Relaxed structures from a DFT study of the aqueous cleavage of the Si-H bond of Si(SiH3)3-H (a cluster model of silicon) by HF with acetic acid; 3 further explicit waters, its parts already together

They can include metastable forms and fragments. Learned potentials proposed many of the starting structures.

The reactants' complex (2 C, 1 F, 21 H, 5 O and 4 Si atoms, singlet), relaxed in B3LYP-D4 in a continuum of water:
33
pbc="F F F"
Si -0.58 -1.377 -3.233
Si 0.553 -0.44 -1.405
Si 1.946 1.289 -2.159
Si 1.831 -2.1 -0.348
H -0.43 0.126 -0.45
F -2.523 -2.104 0.003
C 2.561 1.482 2.134
C 1.104 1.133 2.063
O 0.848 -0.122 2.371
O 0.233 1.941 1.738
O -3.395 0.079 -0.594
O -2.449 1.545 1.458
O -1.628 -0.92 2.39
H -1.635 -0.451 -3.728
H 0.381 -1.627 -4.341
H -1.221 -2.669 -2.875
H 1.161 2.328 -2.879
H 2.651 1.939 -1.024
H 2.967 0.745 -3.095
H 2.929 -1.52 0.466
H 2.441 -2.975 -1.385
H 0.977 -2.945 0.527
H -2.881 -1.2 -0.292
H 3.116 0.848 1.425
H 2.719 2.539 1.892
H 2.944 1.26 3.142
H -0.138 -0.376 2.328
H -3.066 0.407 -1.446
H -3.043 0.705 0.094
H -2.928 2.29 1.85
H -1.484 1.751 1.541
H -1.83 -1.486 1.619
H -2.13 -0.094 2.211

The products' complex (2 C, 1 F, 21 H, 5 O and 4 Si atoms, singlet), relaxed in B3LYP-D4 in a continuum of water:
33
pbc="F F F"
Si 2.151 -1.261 -0.754
Si 1.855 1.074 -0.651
Si 0.631 1.973 -2.447
Si 1.225 1.866 1.474
H 1.382 4.676 -0.5
F 3.404 1.673 -0.861
C -1.198 -3.616 2.722
C -1.161 -2.754 1.494
O -0.957 -1.477 1.752
O -1.294 -3.2 0.354
O -2.631 2.05 -0.034
O -1.598 -1.796 -1.997
O -0.716 0.124 -0.308
H 3.595 -1.555 -0.967
H 1.388 -1.856 -1.88
H 1.727 -1.92 0.507
H 0.041 0.894 -3.282
H -0.465 2.853 -1.967
H 1.529 2.786 -3.314
H 2.321 2.704 2.032
H 0.98 0.742 2.414
H -0.004 2.697 1.402
H -0.895 -2.067 -2.607
H -1.495 -4.639 2.468
H -0.194 -3.624 3.178
H -1.89 -3.187 3.462
H -2.771 2.287 0.896
H -2.279 2.858 -0.44
H -1.039 -0.452 -1.047
H -1.484 -2.372 -1.204
H -0.883 -0.899 0.919
H -1.406 0.826 -0.199
H 2.13 4.593 -0.613
